Relaxed structures from a DFT study of Si (Fd-3m); under a constant hydrostatic pressure of 8 GPa, in tension along [100]

They can include metastable forms, forms that only their symmetry keeps from distorting, and reference structures, such as a clean host or a free molecule. Many lattices were held, and may come from another functional.

The crystal (Si), relaxed in r2SCAN with its tensile strain held at 1% and its other strains free, under a hydrostatic pressure of 8 GPa:
{"group": "I4_1/amd", "origin": 2, "cell": {"a": 3.745, "c": 5.366}, "sites": [["Si", "4b", 0, 0.25, 0.375]]}

The crystal (Si), relaxed in r2SCAN with its tensile strain held at 2.5% and its other strains free, under a hydrostatic pressure of 8 GPa:
{"group": "I4_1/amd", "origin": 2, "cell": {"a": 3.728, "c": 5.446}, "sites": [["Si", "4b", 0, 0.25, 0.375]]}

The crystal (Si), relaxed in r2SCAN with its tensile strain held at 5% and its other strains free, under a hydrostatic pressure of 8 GPa:
{"group": "I4_1/amd", "origin": 2, "cell": {"a": 3.701, "c": 5.579}, "sites": [["Si", "4b", 0, 0.25, 0.375]]}

The crystal (Si), relaxed in r2SCAN with its tensile strain held at 7.5% and its other strains free, under a hydrostatic pressure of 8 GPa:
{"group": "I4_1/amd", "origin": 2, "cell": {"a": 3.677, "c": 5.712}, "sites": [["Si", "4b", 0, 0.25, 0.375]]}

The crystal (Si), relaxed in r2SCAN with its tensile strain held at 10% and its other strains free, under a hydrostatic pressure of 8 GPa:
{"group": "I4_1/amd", "origin": 2, "cell": {"a": 3.655, "c": 5.844}, "sites": [["Si", "4b", 0, 0.25, 0.375]]}

The crystal (Si), relaxed in r2SCAN with its tensile strain held at 12.5% and its other strains free, under a hydrostatic pressure of 8 GPa:
{"group": "I4_1/amd", "origin": 2, "cell": {"a": 3.634, "c": 5.977}, "sites": [["Si", "4b", 0, 0.25, 0.375]]}

The crystal (Si), relaxed in r2SCAN with its tensile strain held at 15% and its other strains free, under a hydrostatic pressure of 8 GPa:
{"group": "I4_1/amd", "origin": 2, "cell": {"a": 3.615, "c": 6.11}, "sites": [["Si", "4b", 0, 0.25, 0.375]]}

The crystal (Si), relaxed in r2SCAN with its tensile strain held at 17.5% and its other strains free, under a hydrostatic pressure of 8 GPa:
{"group": "I4_1/amd", "origin": 2, "cell": {"a": 3.596, "c": 6.243}, "sites": [["Si", "4b", 0, 0.25, 0.375]]}

The crystal (Si), relaxed in r2SCAN with its tensile strain held at 20% and its other strains free, under a hydrostatic pressure of 8 GPa:
{"group": "I4_1/amd", "origin": 2, "cell": {"a": 3.579, "c": 6.376}, "sites": [["Si", "4b", 0, 0.25, 0.375]]}

The crystal (Si), relaxed in r2SCAN with its tensile strain held at 22.5% and its other strains free, under a hydrostatic pressure of 8 GPa:
{"group": "I4_1/amd", "origin": 2, "cell": {"a": 3.553, "c": 6.509}, "sites": [["Si", "4b", 0, 0.25, 0.375]]}

The crystal (Si), relaxed in r2SCAN with its tensile strain held at 25% and its other strains free, under a hydrostatic pressure of 8 GPa:
{"group": "I4_1/amd", "origin": 2, "cell": {"a": 3.505, "c": 6.641}, "sites": [["Si", "4b", 0, 0.25, 0.375]]}

The crystal (Si), relaxed in r2SCAN with its tensile strain held at 27.5% and its other strains free, under a hydrostatic pressure of 8 GPa:
{"group": "I4_1/amd", "origin": 2, "cell": {"a": 3.436, "c": 6.774}, "sites": [["Si", "4b", 0, 0.25, 0.375]]}

The crystal (Si), relaxed in r2SCAN with its tensile strain held at 26.25% and its other strains free, under a hydrostatic pressure of 8 GPa:
{"group": "I4_1/amd", "origin": 2, "cell": {"a": 3.472, "c": 6.708}, "sites": [["Si", "4b", 0, 0.25, 0.375]]}

The crystal (Si), relaxed in r2SCAN with its tensile strain held at 23.85% and its other strains free, under a hydrostatic pressure of 8 GPa:
{"group": "I4_1/amd", "origin": 2, "cell": {"a": 3.528, "c": 6.58}, "sites": [["Si", "4b", 0, 0.25, 0.375]]}

The crystal (Si), relaxed in PBEsol with its tensile strain held at 1% and its other strains free, under a hydrostatic pressure of 8 GPa:
{"group": "I4_1/amd", "origin": 2, "cell": {"a": 3.739, "c": 5.358}, "sites": [["Si", "4b", 0, 0.25, 0.375]]}

The crystal (Si), relaxed in PBEsol with its tensile strain held at 2.5% and its other strains free, under a hydrostatic pressure of 8 GPa:
{"group": "I4_1/amd", "origin": 2, "cell": {"a": 3.721, "c": 5.438}, "sites": [["Si", "4b", 0, 0.25, 0.375]]}

The crystal (Si), relaxed in PBEsol with its tensile strain held at 5% and its other strains free, under a hydrostatic pressure of 8 GPa:
{"group": "I4_1/amd", "origin": 2, "cell": {"a": 3.692, "c": 5.57}, "sites": [["Si", "4b", 0, 0.25, 0.375]]}

The crystal (Si), relaxed in PBEsol with its tensile strain held at 7.5% and its other strains free, under a hydrostatic pressure of 8 GPa:
{"group": "I4_1/amd", "origin": 2, "cell": {"a": 3.665, "c": 5.703}, "sites": [["Si", "4b", 0, 0.25, 0.375]]}

The crystal (Si), relaxed in PBEsol with its tensile strain held at 10% and its other strains free, under a hydrostatic pressure of 8 GPa:
{"group": "I4_1/amd", "origin": 2, "cell": {"a": 3.639, "c": 5.835}, "sites": [["Si", "4b", 0, 0.25, 0.375]]}

The crystal (Si), relaxed in PBEsol with its tensile strain held at 12.5% and its other strains free, under a hydrostatic pressure of 8 GPa:
{"group": "I4_1/amd", "origin": 2, "cell": {"a": 3.614, "c": 5.968}, "sites": [["Si", "4b", 0, 0.25, 0.375]]}

The crystal (Si), relaxed in PBEsol with its tensile strain held at 15% and its other strains free, under a hydrostatic pressure of 8 GPa:
{"group": "I4_1/amd", "origin": 2, "cell": {"a": 3.591, "c": 6.101}, "sites": [["Si", "4b", 0, 0.25, 0.375]]}

The crystal (Si), relaxed in PBEsol with its tensile strain held at 17.5% and its other strains free, under a hydrostatic pressure of 8 GPa:
{"group": "I4_1/amd", "origin": 2, "cell": {"a": 3.568, "c": 6.233}, "sites": [["Si", "4b", 0, 0.25, 0.375]]}

The crystal (Si), relaxed in PBEsol with its tensile strain held at 20% and its other strains free, under a hydrostatic pressure of 8 GPa:
{"group": "I4_1/amd", "origin": 2, "cell": {"a": 3.536, "c": 6.366}, "sites": [["Si", "4b", 0, 0.25, 0.375]]}

The crystal (Si), relaxed in PBEsol with its tensile strain held at 22.5% and its other strains free, under a hydrostatic pressure of 8 GPa:
{"group": "I4_1/amd", "origin": 2, "cell": {"a": 3.483, "c": 6.499}, "sites": [["Si", "4b", 0, 0.25, 0.375]]}

The crystal (Si), relaxed in PBEsol with its tensile strain held at 25% and its other strains free, under a hydrostatic pressure of 8 GPa:
{"group": "I4_1/amd", "origin": 2, "cell": {"a": 3.411, "c": 6.631}, "sites": [["Si", "4b", 0, 0.25, 0.375]]}

The crystal (Si), relaxed in PBEsol with its tensile strain held at 21.05% and its other strains free, under a hydrostatic pressure of 8 GPa:
{"group": "I4_1/amd", "origin": 2, "cell": {"a": 3.514, "c": 6.422}, "sites": [["Si", "4b", 0, 0.25, 0.375]]}

The crystal (Si), relaxed in RPBE with its tensile strain held at 1% and its other strains free, under a hydrostatic pressure of 8 GPa:
{"group": "I4_1/amd", "origin": 2, "cell": {"a": 3.774, "c": 5.408}, "sites": [["Si", "4b", 0, 0.25, 0.375]]}

The crystal (Si), relaxed in RPBE with its tensile strain held at 2.5% and its other strains free, under a hydrostatic pressure of 8 GPa:
{"group": "I4_1/amd", "origin": 2, "cell": {"a": 3.757, "c": 5.488}, "sites": [["Si", "4b", 0, 0.25, 0.375]]}

The crystal (Si), relaxed in RPBE with its tensile strain held at 5% and its other strains free, under a hydrostatic pressure of 8 GPa:
{"group": "I4_1/amd", "origin": 2, "cell": {"a": 3.73, "c": 5.622}, "sites": [["Si", "4b", 0, 0.25, 0.375]]}

The crystal (Si), relaxed in RPBE with its tensile strain held at 7.5% and its other strains free, under a hydrostatic pressure of 8 GPa:
{"group": "I4_1/amd", "origin": 2, "cell": {"a": 3.705, "c": 5.756}, "sites": [["Si", "4b", 0, 0.25, 0.375]]}

The crystal (Si), relaxed in RPBE with its tensile strain held at 10% and its other strains free, under a hydrostatic pressure of 8 GPa:
{"group": "I4_1/amd", "origin": 2, "cell": {"a": 3.682, "c": 5.89}, "sites": [["Si", "4b", 0, 0.25, 0.375]]}

The crystal (Si), relaxed in RPBE with its tensile strain held at 12.5% and its other strains free, under a hydrostatic pressure of 8 GPa:
{"group": "I4_1/amd", "origin": 2, "cell": {"a": 3.66, "c": 6.024}, "sites": [["Si", "4b", 0, 0.25, 0.375]]}

The crystal (Si), relaxed in RPBE with its tensile strain held at 15% and its other strains free, under a hydrostatic pressure of 8 GPa:
{"group": "I4_1/amd", "origin": 2, "cell": {"a": 3.639, "c": 6.158}, "sites": [["Si", "4b", 0, 0.25, 0.375]]}

The crystal (Si), relaxed in RPBE with its tensile strain held at 17.5% and its other strains free, under a hydrostatic pressure of 8 GPa:
{"group": "I4_1/amd", "origin": 2, "cell": {"a": 3.62, "c": 6.292}, "sites": [["Si", "4b", 0, 0.25, 0.375]]}

The crystal (Si), relaxed in RPBE with its tensile strain held at 20% and its other strains free, under a hydrostatic pressure of 8 GPa:
{"group": "I4_1/amd", "origin": 2, "cell": {"a": 3.6, "c": 6.426}, "sites": [["Si", "4b", 0, 0.25, 0.375]]}

The crystal (Si), relaxed in RPBE with its tensile strain held at 25% and its other strains free, under a hydrostatic pressure of 8 GPa:
{"group": "I4_1/amd", "origin": 2, "cell": {"a": 3.5, "c": 6.693}, "sites": [["Si", "4b", 0, 0.25, 0.375]]}

The crystal (Si), relaxed in RPBE with its tensile strain held at 23.75% and its other strains free, under a hydrostatic pressure of 8 GPa:
{"group": "I4_1/amd", "origin": 2, "cell": {"a": 3.537, "c": 6.626}, "sites": [["Si", "4b", 0, 0.25, 0.375]]}

The crystal (Si), relaxed in RPBE with its tensile strain held at 22.5% and its other strains free, under a hydrostatic pressure of 8 GPa:
{"group": "I4_1/amd", "origin": 2, "cell": {"a": 3.56, "c": 6.559}, "sites": [["Si", "4b", 0, 0.25, 0.375]]}
